Relaxed structures: Fd-3m ZnAl2S4(110) on P61 In2Se3(10-10)

2 cells of ZnAl2S4(110) on 1 of In2Se3(10-10), with [1-10] along [1-210]; the film is strained by +2.1% and −3.2% in the plane and +1.2% along its normal. The learned potential PET-MAD placed the film on the substrate, for up to three pairs of terminations. DFT then relaxed up to 6 Å on each side of the interface, with the rest of the substrate held and the rest of the film rigid, and the same atoms of each slab alone.

The interface (48 Al, 48 In, 96 S, 72 Se and 24 Zn atoms), relaxed in r2SCAN+rVV10:
288
Lattice="7.2031 0 0 0 19.3163 0 0 0 60.48" pbc="T T F"
Se 5.067 2.857 6.85
Se 2.423 6.289 7.125
Se 4.628 10.372 7.112
Se 2.018 13.69 7.252
Se 2.478 18.684 7.258
Se 5.296 15.627 7.41
In 2.98 3.968 7.779
In 4.364 12.811 7.831
In 4.662 0.604 7.851
In 2.749 16.016 7.947
Se 5.8 6.843 9.025
Se 1.232 9.594 9.209
Se 1.254 2.766 9.262
In 1.194 6.951 9.287
In 5.759 9.678 9.289
In 6.253 16.294 9.666
In 1.425 19.25 9.659
Se 6.122 12.696 9.783
Se 5.993 19.046 9.816
Se 1.54 16.506 10.23
Se 5.126 3.634 11.22
In 4.76 6.54 11.392
Se 2.163 12.815 11.397
In 2.555 3.28 11.505
Se 2.17 6.09 11.549
In 2.267 10.158 11.511
Se 2.922 0.422 11.735
Se 4.711 9.368 11.713
In 4.662 13.394 11.716
Se 4.597 16.055 11.659
Se 6.079 18.993 13.485
In 6.081 3.753 13.628
Se 6.271 6.388 13.607
Se 0.728 10.049 13.594
Se 1.41 15.774 13.65
In 1.287 0.534 13.724
In 1.052 12.889 13.8
Se 1.401 3.168 13.877
In 6.03 16.108 13.87
Se 5.689 13.268 14.048
Se 2.241 6.829 15.308
Se 4.87 9.607 15.492
Se 4.669 2.896 15.597
In 4.794 6.973 15.667
In 2.225 9.669 15.692
In 4.978 0.011 15.832
Se 2.534 12.555 15.928
In 2.409 16.631 15.858
Se 2.333 19.265 16.033
Se 4.962 16.488 16.216
Se 1.514 3.61 17.476
Se 5.802 12.826 17.647
In 6.151 3.23 17.724
In 1.173 6.45 17.654
In 5.916 10.192 17.8
Se 6.476 0.391 17.93
Se 5.793 6.116 17.874
In 1.122 13.412 17.896
Se 0.932 16.046 17.918
Se 1.124 9.335 18.04
Se 2.478 18.993 19.723
Se 2.67 6.388 19.845
Se 4.329 10.049 19.832
In 2.48 3.753 19.867
Se 5.012 15.774 19.888
In 4.889 0.534 19.962
In 4.654 12.889 20.038
Se 5.002 3.168 20.115
In 2.428 16.108 20.108
Se 2.088 13.268 20.286
Se 5.843 6.829 21.546
Se 1.269 9.607 21.73
Se 1.067 2.896 21.835
In 1.193 6.973 21.905
In 5.827 9.669 21.93
In 1.377 0.011 22.07
In 6.01 16.631 22.096
Se 6.136 12.555 22.166
Se 5.934 19.265 22.271
Se 1.36 16.488 22.454
Se 5.115 3.61 23.714
In 4.775 6.45 23.892
Se 2.201 12.826 23.885
In 2.55 3.23 23.962
In 2.314 10.192 24.039
Se 2.191 6.116 24.113
In 4.723 13.412 24.134
Se 2.874 0.391 24.168
Se 4.534 16.046 24.156
Se 4.726 9.335 24.278
Se 6.155 18.933 25.89
Se 6.251 6.404 26.042
In 6.062 3.728 26.11
Se 0.703 10.025 26.078
Se 1.478 15.736 26.114
In 1.329 0.526 26.235
In 1.063 12.898 26.267
In 6.09 16.104 26.34
Se 1.384 3.171 26.37
Se 5.72 13.275 26.514
Se 2.026 6.816 27.627
In 4.554 7.155 27.805
Se 4.661 2.884 28.05
Se 4.838 9.71 28.058
In 2.179 9.767 28.204
In 5.131 0.06 28.258
Se 2.699 12.476 28.256
In 2.545 16.657 28.255
Se 2.485 19.255 28.481
Se 5.08 16.445 28.723
Se 5.582 6.012 29.82
In 0.958 6.426 29.944
Se 6.655 0.434 30.258
Se 6.298 12.686 30.32
In 6.025 2.906 30.351
In 5.945 10.172 30.435
In 1.528 13.347 30.386
Se 1.28 15.997 30.446
Se 1.112 9.004 30.641
Se 1.073 4.123 31.204
S 4.231 3.855 31.827
S 3.589 13.675 31.765
Al 3.275 15.925 31.883
Al 4.527 6.098 32.031
S 4.409 8.64 31.963
S 3.804 18.188 31.976
Zn 0.687 4.967 33.441
S 2.037 1.361 33.518
S 2.621 6.459 33.46
S 2.162 11.004 33.486
S 5.586 16.032 33.486
S 5.974 1.3 33.552
S 6.064 11.028 33.593
Zn 4.079 12.275 33.594
Zn 4.024 2.48 33.67
S 6.007 6.389 33.721
Al 2.61 8.822 33.716
Al 5.526 18.4 33.656
Al 2.386 18.471 33.842
Al 5.824 8.787 33.864
S 2.257 16.061 33.903
Zn 0.257 15.092 34.126
S 0.614 8.717 35.146
Al 0.433 1.448 35.218
Al 0.559 11.086 35.228
S 0.385 18.387 35.152
Al 4.159 6.228 35.42
S 4.154 8.603 35.422
Al 4.115 15.901 35.444
S 4.057 18.274 35.436
S 0.524 3.816 35.473
S 4.116 3.899 35.549
S 0.516 13.422 35.572
S 4.125 13.551 35.559
Zn 0.522 17.174 37.14
S 2.111 1.48 37.155
S 6.102 1.505 37.171
Al 2.312 3.826 37.154
Al 5.929 3.849 37.168
S 2.479 6.207 37.16
S 5.779 6.219 37.196
Zn 0.535 7.475 37.155
S 2.142 11.145 37.156
S 6.128 11.119 37.166
Al 2.329 13.504 37.195
Al 5.919 13.473 37.193
S 2.466 15.869 37.228
S 5.782 15.859 37.18
Zn 4.111 0.375 37.287
Zn 4.131 10.02 37.295
S 0.524 3.808 38.806
S 4.123 3.89 38.807
S 0.524 13.466 38.806
S 4.123 13.548 38.807
Al 0.525 1.433 38.968
Al 4.122 6.263 38.966
Al 0.525 11.091 38.968
Al 4.122 15.921 38.966
S 4.125 8.635 39.128
S 0.522 8.718 39.13
S 4.125 18.293 39.128
S 0.522 18.376 39.13
S 2.161 1.391 40.752
S 6.088 1.392 40.751
Zn 4.124 2.635 40.752
Zn 0.522 5.062 40.754
S 2.487 6.305 40.754
S 5.761 6.305 40.752
Al 2.324 8.678 40.754
Al 5.924 8.677 40.752
S 2.161 11.049 40.752
S 6.088 11.05 40.751
Zn 4.124 12.293 40.752
Zn 0.522 14.721 40.754
S 2.487 15.963 40.754
S 5.761 15.963 40.752
Al 2.324 18.336 40.754
Al 5.924 18.335 40.752
S 4.126 8.637 42.376
S 0.521 8.719 42.377
S 4.126 18.295 42.376
S 0.521 18.377 42.377
Al 0.52 1.433 42.537
Al 4.126 6.262 42.538
Al 0.52 11.092 42.537
Al 4.126 15.921 42.538
S 0.523 3.806 42.698
S 4.124 3.889 42.7
S 0.523 13.464 42.698
S 4.124 13.547 42.7
Zn 4.124 0.233 44.324
S 2.159 1.476 44.323
S 6.089 1.476 44.324
Al 2.323 3.848 44.322
Al 5.926 3.849 44.324
S 2.486 6.221 44.321
S 5.763 6.22 44.323
Zn 0.523 7.463 44.323
Zn 4.124 9.892 44.324
S 2.159 11.134 44.323
S 6.089 11.134 44.324
Al 2.323 13.506 44.322
Al 5.926 13.507 44.324
S 2.486 15.879 44.321
S 5.763 15.878 44.323
Zn 0.523 17.122 44.323
S 0.524 3.808 45.947
S 4.123 3.89 45.948
S 0.524 13.466 45.947
S 4.123 13.548 45.948
Al 0.525 1.433 46.109
Al 4.122 6.263 46.107
Al 0.525 11.091 46.109
Al 4.122 15.921 46.107
S 4.125 8.635 46.268
S 0.522 8.718 46.27
S 4.125 18.293 46.268
S 0.522 18.376 46.27
Zn 0.522 5.231 47.763
Zn 0.522 14.89 47.763
S 2.2 1.377 47.853
S 6.047 1.377 47.852
Zn 4.125 2.731 47.947
S 2.522 6.3 47.923
S 5.723 6.299 47.922
Al 2.305 8.636 47.888
Al 5.946 8.634 47.887
S 2.2 11.035 47.853
S 6.047 11.035 47.852
Zn 4.125 12.389 47.947
S 2.522 15.958 47.923
S 5.723 15.957 47.922
Al 2.305 18.294 47.888
Al 5.946 18.293 47.887
Al 0.522 1.406 49.535
S 4.125 8.567 49.492
Al 0.522 11.064 49.535
S 4.125 18.225 49.492
S 0.522 3.788 49.619
S 0.521 8.728 49.557
S 0.522 13.447 49.619
S 0.521 18.386 49.557
S 4.122 3.917 49.971
Al 4.125 6.261 49.968
S 4.122 13.575 49.971
Al 4.125 15.92 49.968
Zn 4.122 0.521 50.963
Zn 4.122 10.179 50.963
S 2.23 1.596 51.337
S 6.015 1.596 51.337
Al 2.068 4.018 51.313
Al 6.181 4.016 51.317
S 2.23 11.254 51.337
S 6.015 11.255 51.337
Al 2.068 13.676 51.313
Al 6.181 13.674 51.317
S 2.438 6.207 51.605
S 5.808 6.205 51.607
S 2.438 15.866 51.605
S 5.808 15.863 51.607
Zn 0.521 7.609 51.783
Zn 0.521 17.267 51.783
Al 0.52 1.281 52.84
Al 0.52 10.939 52.84
S 0.523 3.602 53.122
S 0.523 13.26 53.122
S 0.518 8.96 53.65
S 0.518 18.619 53.65

The strained slab of Fd-3m ZnAl2S4(110) alone (48 Al, 96 S and 24 Zn atoms), relaxed in r2SCAN+rVV10:
168
Lattice="7.2031 0 0 0 19.3163 0 0 0 35.84" pbc="T T F"
S 4.119 4.119 6.815
S 4.12 13.777 6.816
S 4.121 8.432 7.326
S 4.12 18.091 7.327
Al 4.121 6.106 7.608
Al 4.121 15.765 7.609
Zn 4.12 2.761 8.679
Zn 4.121 12.419 8.68
S 2.198 1.371 8.839
S 6.043 1.371 8.84
S 2.198 11.028 8.84
S 6.043 11.029 8.841
S 2.407 6.424 9.105
S 5.835 6.424 9.104
Al 2.575 8.835 9.125
Al 5.667 8.835 9.125
S 2.407 16.084 9.106
S 5.835 16.084 9.105
Al 2.574 18.494 9.125
Al 5.667 18.494 9.125
Zn 0.519 5.323 9.454
Zn 0.519 14.982 9.455
Al 0.519 1.427 10.492
S 0.519 8.744 10.479
Al 0.519 11.086 10.492
S 0.518 18.401 10.479
S 4.121 8.614 10.823
S 4.121 18.272 10.823
S 4.121 3.898 10.888
Al 4.122 6.237 10.909
S 4.121 13.556 10.889
Al 4.121 15.895 10.909
S 0.52 3.734 10.957
S 0.52 13.393 10.958
S 2.123 1.466 12.531
S 6.121 1.467 12.532
Zn 0.519 7.54 12.511
S 2.123 11.123 12.531
S 6.121 11.125 12.532
Zn 0.519 17.198 12.511
Al 2.343 3.802 12.563
Al 5.901 3.803 12.565
S 2.448 6.201 12.595
S 5.795 6.201 12.596
Al 2.343 13.46 12.564
Al 5.901 13.461 12.565
S 2.447 15.858 12.596
S 5.795 15.859 12.596
Zn 4.122 0.384 12.686
Zn 4.122 10.042 12.686
S 0.522 3.801 14.188
S 4.12 3.883 14.189
S 0.522 13.459 14.188
S 4.12 13.541 14.189
Al 0.522 1.427 14.35
Al 4.12 6.256 14.348
Al 0.522 11.085 14.35
Al 4.12 15.914 14.348
S 4.122 8.629 14.51
S 0.52 8.712 14.512
S 4.122 18.287 14.51
S 0.52 18.37 14.512
S 2.159 1.385 16.134
S 6.086 1.385 16.133
Zn 4.122 2.628 16.134
Zn 0.52 5.056 16.135
S 2.485 6.299 16.136
S 5.758 6.298 16.134
Al 2.322 8.671 16.135
Al 5.922 8.67 16.134
S 2.159 11.043 16.134
S 6.086 11.043 16.133
Zn 4.122 12.286 16.134
Zn 0.52 14.714 16.135
S 2.485 15.957 16.136
S 5.758 15.956 16.134
Al 2.322 18.33 16.135
Al 5.922 18.328 16.134
S 4.123 8.63 17.758
S 0.519 8.712 17.759
S 4.123 18.288 17.758
S 0.519 18.37 17.759
Al 0.518 1.427 17.919
Al 4.124 6.256 17.92
Al 0.518 11.085 17.919
Al 4.124 15.914 17.92
S 0.521 3.799 18.08
S 4.121 3.882 18.082
S 0.521 13.457 18.08
S 4.121 13.541 18.082
Zn 4.122 0.227 19.706
S 2.157 1.469 19.704
S 6.087 1.469 19.706
Al 2.321 3.841 19.704
Al 5.923 3.842 19.706
S 2.484 6.214 19.703
S 5.76 6.214 19.704
Zn 0.52 7.457 19.705
Zn 4.122 9.885 19.706
S 2.157 11.127 19.704
S 6.087 11.128 19.706
Al 2.321 13.499 19.704
Al 5.923 13.501 19.706
S 2.484 15.873 19.703
S 5.76 15.872 19.704
Zn 0.52 17.115 19.705
S 0.522 3.801 21.328
S 4.12 3.883 21.33
S 0.522 13.459 21.328
S 4.12 13.541 21.33
Al 0.522 1.427 21.49
Al 4.12 6.256 21.489
Al 0.522 11.085 21.49
Al 4.12 15.914 21.489
S 4.122 8.629 21.65
S 0.52 8.712 21.652
S 4.122 18.287 21.65
S 0.52 18.37 21.652
Zn 0.52 5.225 23.145
Zn 0.52 14.883 23.145
S 2.198 1.37 23.235
S 6.045 1.37 23.234
S 2.198 11.028 23.235
S 6.045 11.028 23.234
Zn 4.122 2.724 23.329
S 2.52 6.293 23.305
S 5.721 6.292 23.304
Al 2.302 8.629 23.269
Al 5.943 8.628 23.269
Zn 4.122 12.382 23.329
S 2.52 15.952 23.305
S 5.721 15.95 23.304
Al 2.302 18.287 23.269
Al 5.943 18.286 23.269
Al 0.52 1.399 24.917
S 4.123 8.56 24.874
S 0.519 8.721 24.939
Al 0.52 11.057 24.917
S 4.123 18.218 24.874
S 0.519 18.379 24.939
S 0.52 3.782 25.001
S 0.52 13.44 25.001
Al 4.123 6.255 25.35
Al 4.123 15.913 25.35
S 4.12 3.91 25.353
S 4.12 13.568 25.353
Zn 4.12 0.514 26.345
Zn 4.12 10.172 26.345
S 2.228 1.59 26.719
S 6.013 1.59 26.719
Al 2.066 4.011 26.695
Al 6.178 4.009 26.699
S 2.228 11.248 26.719
S 6.013 11.248 26.719
Al 2.066 13.669 26.695
Al 6.178 13.668 26.699
S 2.435 6.201 26.987
S 5.806 6.198 26.989
S 2.435 15.859 26.987
S 5.806 15.856 26.989
Zn 0.519 7.602 27.165
Zn 0.519 17.26 27.165
Al 0.518 1.274 28.221
Al 0.518 10.933 28.221
S 0.521 3.596 28.504
S 0.521 13.254 28.504
S 0.516 8.954 29.031
S 0.516 18.612 29.031

The interface (48 Al, 48 In, 96 S, 72 Se and 24 Zn atoms), relaxed in r2SCAN+rVV10:
288
Lattice="7.2031 0 0 0 19.3163 0 0 0 61.44" pbc="T T F"
Se 1.992 7.139 6.8
Se 1.872 12.246 6.951
Se 4.863 9.611 7.123
In 4.394 7.189 7.673
In 2.194 9.88 7.672
Se 1.607 3.582 8.899
Se 5.685 5.518 8.959
Se 6.052 0.214 9.059
In 0.967 6.34 9.134
Se 5.806 12.927 9.122
In 1.224 13.556 9.116
Se 1.3 16.096 9.055
In 5.927 10.398 9.419
In 6.468 2.644 9.456
Se 0.909 9.1 9.781
Se 2.375 19.102 11.091
Se 2.63 6.308 11.207
In 4.848 0.385 11.335
In 2.626 3.654 11.315
Se 4.257 10.029 11.296
Se 4.916 15.878 11.299
In 2.253 16.042 11.415
In 4.637 13.115 11.479
Se 2.059 13.185 11.587
Se 5.124 3.087 11.664
Se 5.843 6.829 12.934
Se 1.269 9.607 13.117
Se 1.067 2.896 13.223
In 1.193 6.973 13.292
In 5.827 9.669 13.318
In 1.377 0.011 13.458
In 6.01 16.631 13.483
Se 6.136 12.555 13.553
Se 5.934 19.265 13.658
Se 1.36 16.488 13.842
Se 5.115 3.61 15.102
In 2.55 3.23 15.35
In 4.775 6.45 15.28
Se 2.201 12.826 15.273
In 2.314 10.192 15.426
Se 2.191 6.116 15.5
In 4.723 13.412 15.522
Se 4.534 16.046 15.543
Se 2.874 0.391 15.556
Se 4.726 9.335 15.665
Se 6.079 18.993 17.348
In 6.081 3.753 17.492
Se 6.271 6.388 17.47
Se 0.728 10.049 17.458
Se 1.41 15.774 17.514
In 1.287 0.534 17.587
Se 1.401 3.168 17.741
In 1.052 12.889 17.664
In 6.03 16.108 17.734
Se 5.689 13.268 17.912
Se 2.241 6.829 19.172
Se 4.87 9.607 19.355
Se 4.669 2.896 19.46
In 4.794 6.973 19.53
In 2.225 9.669 19.556
In 4.978 0.011 19.696
In 2.409 16.631 19.721
Se 2.534 12.555 19.791
Se 2.333 19.265 19.896
Se 4.962 16.488 20.08
Se 1.514 3.61 21.34
In 1.173 6.45 21.518
Se 5.802 12.826 21.511
In 6.151 3.23 21.588
Se 5.793 6.116 21.738
In 5.916 10.192 21.664
Se 6.476 0.391 21.794
In 1.122 13.412 21.76
Se 0.932 16.046 21.781
Se 1.124 9.335 21.903
Se 2.478 18.993 23.586
In 2.48 3.753 23.73
Se 2.67 6.388 23.709
Se 4.329 10.049 23.696
In 4.889 0.534 23.826
Se 5.012 15.774 23.752
In 4.654 12.889 23.902
Se 5.002 3.168 23.979
In 2.428 16.108 23.972
Se 2.088 13.268 24.15
Se 5.843 6.829 25.41
Se 1.269 9.607 25.593
Se 1.067 2.896 25.699
In 1.193 6.973 25.768
In 5.827 9.669 25.794
In 1.377 0.011 25.934
Se 6.136 12.555 26.029
In 6.01 16.631 25.959
Se 5.934 19.265 26.134
Se 1.36 16.488 26.318
In 2.576 3.639 27.641
Se 3.107 0.398 27.723
Se 5.145 3.584 27.766
In 4.97 6.566 27.907
In 2.323 9.922 27.933
Se 2.292 6.309 27.974
Se 2.206 12.579 28.102
In 4.745 13.189 28.13
Se 4.844 9.425 28.174
Se 4.826 15.887 28.216
In 1.459 0.831 29.564
Se 1.269 3.369 29.895
Se 6.596 18.714 29.905
Se 0.935 9.318 29.984
In 5.919 4.034 30.21
In 6.615 15.85 30.175
In 0.891 11.787 30.347
Se 5.678 6.521 30.396
Se 1.915 15.029 30.446
Se 5.854 13.14 30.554
In 2.997 17.201 31.289
Se 3.173 0.352 31.431
In 5.779 0.074 32.35
S 2.03 7.162 32.422
Se 5.331 16.659 32.422
Se 5.631 2.734 32.651
S 1.78 12.297 32.853
S 2.018 2.89 32.996
Al 1.739 14.653 33.018
S 1.404 16.893 33.135
Al 2.015 5.192 33.235
Zn 1.912 8.46 34.308
S 3.844 9.843 34.431
S 0.043 0.279 34.544
Al 0.241 2.62 34.534
S 7.138 9.79 34.461
S 3.947 0.213 34.61
Al 3.692 2.555 34.612
S 3.504 14.384 34.567
S 0.283 4.974 34.748
Al 0.259 11.98 34.75
S 0.115 14.347 34.667
Zn 5.434 15.694 34.666
S 3.673 4.931 34.797
Al 3.489 12.01 34.777
Zn 1.999 18.359 34.756
Zn 5.569 6.04 34.962
Al 5.482 9.774 36.148
S 5.47 12.115 36.14
S 5.57 2.53 36.173
Al 5.54 0.167 36.33
S 1.942 2.627 36.288
S 1.87 12.209 36.394
Al 1.877 14.583 36.431
Al 1.943 4.996 36.542
S 1.929 7.36 36.542
S 5.527 17.078 36.51
S 5.516 7.492 36.608
S 1.925 16.943 36.594
Zn 5.507 13.36 38.149
S 3.904 0.084 38.175
S 7.16 0.079 38.157
Zn 1.932 1.317 38.192
Zn 5.528 3.725 38.158
S 0.262 5.03 38.228
S 3.591 5.025 38.246
Al 0.15 7.427 38.191
Al 3.692 7.418 38.201
S 3.91 9.758 38.171
S 7.117 9.764 38.169
S 0.254 14.647 38.196
S 3.563 14.645 38.171
Al 0.115 17.027 38.186
Al 3.728 17.032 38.182
Zn 1.912 10.835 38.313
S 1.919 7.334 39.816
S 5.523 7.416 39.815
S 1.919 16.992 39.816
S 5.523 17.075 39.815
Al 5.524 0.132 39.977
Al 1.918 4.961 39.976
Al 5.524 9.791 39.977
Al 1.918 14.619 39.976
S 5.521 2.506 40.139
S 1.921 2.589 40.137
S 1.921 12.247 40.137
S 5.521 12.164 40.139
S 3.884 0.174 41.761
S 7.16 0.175 41.762
Al 0.12 2.546 41.763
Al 3.72 2.547 41.762
S 0.283 4.919 41.763
S 3.557 4.919 41.762
Zn 5.521 6.161 41.763
Zn 1.92 8.589 41.762
S 3.884 9.832 41.761
S 7.16 9.833 41.762
Al 0.12 12.204 41.763
Al 3.72 12.205 41.762
S 0.283 14.577 41.763
S 3.557 14.577 41.762
Zn 5.521 15.82 41.763
Zn 1.92 18.248 41.762
S 5.52 2.505 43.387
S 1.921 2.587 43.386
S 1.921 12.245 43.386
S 5.52 12.163 43.387
Al 5.519 0.132 43.546
Al 1.922 4.962 43.548
Al 5.519 9.79 43.546
Al 1.922 14.62 43.548
S 1.92 7.335 43.71
S 5.522 7.418 43.708
S 1.92 16.993 43.71
S 5.522 17.076 43.708
S 3.885 0.09 45.334
S 7.158 0.09 45.332
Zn 1.92 1.332 45.333
Zn 5.522 3.76 45.332
S 0.282 5.003 45.331
S 3.558 5.004 45.332
Al 0.119 7.376 45.332
Al 3.721 7.375 45.333
S 3.885 9.748 45.334
S 7.158 9.748 45.332
Zn 1.92 10.991 45.333
Zn 5.522 13.418 45.332
S 0.282 14.661 45.331
S 3.558 14.662 45.332
Al 0.119 17.034 45.332
Al 3.721 17.033 45.333
S 1.919 7.334 46.957
S 5.523 7.416 46.956
S 1.919 16.992 46.957
S 5.523 17.075 46.956
Al 5.524 0.132 47.118
Al 1.918 4.961 47.117
Al 5.524 9.791 47.118
Al 1.918 14.619 47.117
S 5.521 2.506 47.28
S 1.921 2.589 47.278
S 1.921 12.247 47.278
S 5.521 12.164 47.28
Zn 5.521 5.992 48.773
Zn 5.521 15.651 48.773
S 3.843 0.189 48.862
S 7.199 0.189 48.862
Al 0.101 2.588 48.897
Al 3.742 2.59 48.897
S 0.318 4.924 48.932
S 3.519 4.925 48.932
S 3.843 9.847 48.862
S 7.199 9.847 48.862
Al 0.101 12.246 48.897
Al 3.742 12.248 48.897
S 0.318 14.582 48.932
S 3.519 14.583 48.932
Zn 1.921 8.493 48.956
Zn 1.921 18.152 48.956
Al 5.521 0.16 50.545
S 1.921 2.657 50.502
Al 5.521 9.818 50.545
S 1.921 12.315 50.502
S 5.521 2.496 50.567
S 5.521 7.435 50.628
S 5.521 12.154 50.567
S 5.521 17.094 50.628
Al 1.921 4.962 50.977
S 1.918 7.307 50.981
Al 1.921 14.621 50.977
S 1.918 16.965 50.981
Zn 1.919 1.045 51.973
Zn 1.919 10.703 51.973
Al 3.977 7.208 52.327
Al 7.067 7.206 52.322
S 0.026 9.628 52.347
S 3.811 9.628 52.347
Al 3.977 16.866 52.327
Al 7.067 16.864 52.322
S 0.026 19.286 52.347
S 3.811 19.286 52.347
S 0.234 5.016 52.615
S 3.604 5.019 52.617
S 0.234 14.675 52.615
S 3.604 14.677 52.617
Zn 5.521 3.615 52.793
Zn 5.521 13.273 52.793
Al 5.519 0.285 53.849
Al 5.519 9.943 53.849
S 5.523 7.622 54.132
S 5.523 17.28 54.132
S 5.518 2.264 54.659
S 5.518 11.922 54.659
